Relaxed structures from a DFT study of a single Cu adatom on Cu(111) with Al in a quarter of its top layer

They can include metastable forms and reference structures, such as a clean host or a free molecule. Learned potentials proposed many of the starting structures, and made any amorphous part.

A clean slab (Al4Cu60), relaxed in r2SCAN+rVV10 with the first 32 atoms held:
64
Lattice="10.0709 0 0 5.0354 8.7217 0 0 0 21.7" pbc="T T F"
Cu 1.259 0.727 2
Cu 3.777 0.727 2
Cu 6.294 0.727 2
Cu 8.812 0.727 2
Cu 2.518 2.907 2
Cu 5.035 2.907 2
Cu 7.553 2.907 2
Cu 10.071 2.907 2
Cu 3.777 5.088 2
Cu 6.294 5.088 2
Cu 8.812 5.088 2
Cu 11.33 5.088 2
Cu 5.035 7.268 2
Cu 7.553 7.268 2
Cu 10.071 7.268 2
Cu 12.589 7.268 2
Cu 2.518 1.454 4.056
Cu 5.035 1.454 4.056
Cu 7.553 1.454 4.056
Cu 10.071 1.454 4.056
Cu 3.777 3.634 4.056
Cu 6.294 3.634 4.056
Cu 8.812 3.634 4.056
Cu 11.33 3.634 4.056
Cu 5.035 5.814 4.056
Cu 7.553 5.814 4.056
Cu 10.071 5.814 4.056
Cu 12.589 5.814 4.056
Cu 6.294 7.995 4.056
Cu 8.812 7.995 4.056
Cu 11.33 7.995 4.056
Cu 13.848 7.995 4.056
Cu 0 0 6.108
Cu 2.517 0 6.108
Cu 5.036 0 6.108
Cu 7.553 0 6.108
Cu 1.259 2.18 6.108
Cu 3.777 2.18 6.096
Cu 6.294 2.18 6.108
Cu 8.812 2.18 6.096
Cu 2.518 4.361 6.108
Cu 5.035 4.361 6.108
Cu 7.553 4.361 6.108
Cu 10.071 4.361 6.108
Cu 3.777 6.541 6.108
Cu 6.294 6.541 6.096
Cu 8.812 6.541 6.108
Cu 11.33 6.541 6.096
Cu 3.777 0.729 8.162
Cu 8.812 0.729 8.162
Cu 2.52 2.906 8.162
Cu 5.034 2.906 8.162
Cu 7.555 2.906 8.162
Cu 10.069 2.906 8.162
Cu 6.294 5.09 8.162
Cu 11.33 5.09 8.162
Cu 5.037 7.267 8.162
Cu 7.551 7.267 8.162
Cu 10.073 7.267 8.162
Cu 12.587 7.267 8.162
Al 1.259 0.727 8.297
Al 6.294 0.727 8.297
Al 3.777 5.088 8.297
Al 8.812 5.088 8.297

A clean slab (Al4Cu60), relaxed in PBEsol with the first 32 atoms held:
64
Lattice="10.08 0 0 5.04 8.7295 0 0 0 21.7195" pbc="T T F"
Cu 1.26 0.727 2.002
Cu 3.78 0.727 2.002
Cu 6.3 0.727 2.002
Cu 8.82 0.727 2.002
Cu 2.52 2.91 2.002
Cu 5.04 2.91 2.002
Cu 7.56 2.91 2.002
Cu 10.08 2.91 2.002
Cu 3.78 5.092 2.002
Cu 6.3 5.092 2.002
Cu 8.82 5.092 2.002
Cu 11.34 5.092 2.002
Cu 5.04 7.275 2.002
Cu 7.56 7.275 2.002
Cu 10.08 7.275 2.002
Cu 12.6 7.275 2.002
Cu 2.52 1.455 4.059
Cu 5.04 1.455 4.059
Cu 7.56 1.455 4.059
Cu 10.08 1.455 4.059
Cu 3.78 3.637 4.059
Cu 6.3 3.637 4.059
Cu 8.82 3.637 4.059
Cu 11.34 3.637 4.059
Cu 5.04 5.82 4.059
Cu 7.56 5.82 4.059
Cu 10.08 5.82 4.059
Cu 12.6 5.82 4.059
Cu 6.3 8.002 4.059
Cu 8.82 8.002 4.059
Cu 11.34 8.002 4.059
Cu 13.86 8.002 4.059
Cu 0 0 6.11
Cu 2.52 0 6.11
Cu 5.04 0 6.11
Cu 7.56 0 6.11
Cu 1.26 2.182 6.11
Cu 3.78 2.182 6.102
Cu 6.3 2.182 6.11
Cu 8.82 2.182 6.102
Cu 2.52 4.365 6.11
Cu 5.04 4.365 6.11
Cu 7.56 4.365 6.11
Cu 10.08 4.365 6.11
Cu 3.78 6.547 6.11
Cu 6.3 6.547 6.102
Cu 8.82 6.547 6.11
Cu 11.34 6.547 6.102
Cu 3.78 0.729 8.166
Cu 8.82 0.729 8.166
Cu 2.522 2.909 8.166
Cu 5.038 2.909 8.166
Cu 7.561 2.909 8.166
Cu 10.079 2.909 8.166
Cu 6.3 5.094 8.166
Cu 11.34 5.094 8.166
Cu 5.042 7.274 8.166
Cu 7.558 7.274 8.166
Cu 10.082 7.274 8.166
Cu 12.598 7.274 8.166
Al 1.26 0.727 8.296
Al 6.3 0.727 8.296
Al 3.78 5.092 8.296
Al 8.82 5.092 8.296

A clean slab (Al4Cu60), relaxed in RPBE with the first 32 atoms held:
64
Lattice="10.3891 0 0 5.1946 8.9972 0 0 0 22.3857" pbc="T T F"
Cu 1.299 0.75 2.063
Cu 3.896 0.75 2.063
Cu 6.493 0.75 2.063
Cu 9.091 0.75 2.063
Cu 2.597 2.999 2.063
Cu 5.194 2.999 2.063
Cu 7.792 2.999 2.063
Cu 10.389 2.999 2.063
Cu 3.896 5.248 2.063
Cu 6.493 5.248 2.063
Cu 9.091 5.248 2.063
Cu 11.688 5.248 2.063
Cu 5.195 7.498 2.063
Cu 7.792 7.498 2.063
Cu 10.389 7.498 2.063
Cu 12.986 7.498 2.063
Cu 2.597 1.5 4.184
Cu 5.195 1.5 4.184
Cu 7.792 1.5 4.184
Cu 10.389 1.5 4.184
Cu 3.896 3.749 4.184
Cu 6.493 3.749 4.184
Cu 9.091 3.749 4.184
Cu 11.688 3.749 4.184
Cu 5.195 5.998 4.184
Cu 7.792 5.998 4.184
Cu 10.389 5.998 4.184
Cu 12.986 5.998 4.184
Cu 6.493 8.248 4.184
Cu 9.091 8.248 4.184
Cu 11.688 8.248 4.184
Cu 14.285 8.248 4.184
Cu -0.001 -0.001 6.292
Cu 2.598 -0.001 6.292
Cu 5.193 -0.001 6.292
Cu 7.793 -0.001 6.292
Cu 3.896 2.249 6.29
Cu 9.091 2.249 6.29
Cu 1.299 2.251 6.292
Cu 6.493 2.251 6.292
Cu 2.596 4.498 6.292
Cu 5.196 4.498 6.292
Cu 7.791 4.498 6.292
Cu 10.39 4.498 6.292
Cu 3.896 6.749 6.292
Cu 6.493 6.748 6.29
Cu 9.091 6.749 6.292
Cu 11.688 6.748 6.29
Cu 3.896 0.751 8.424
Cu 9.091 0.751 8.424
Cu 2.598 2.999 8.424
Cu 5.194 2.999 8.424
Cu 7.793 2.999 8.424
Cu 10.388 2.999 8.424
Cu 6.493 5.249 8.424
Cu 11.688 5.249 8.424
Cu 5.195 7.497 8.424
Cu 7.791 7.497 8.424
Cu 10.39 7.497 8.424
Cu 12.986 7.497 8.424
Al 1.299 0.75 8.489
Al 6.493 0.75 8.489
Al 3.896 5.248 8.489
Al 9.091 5.248 8.489
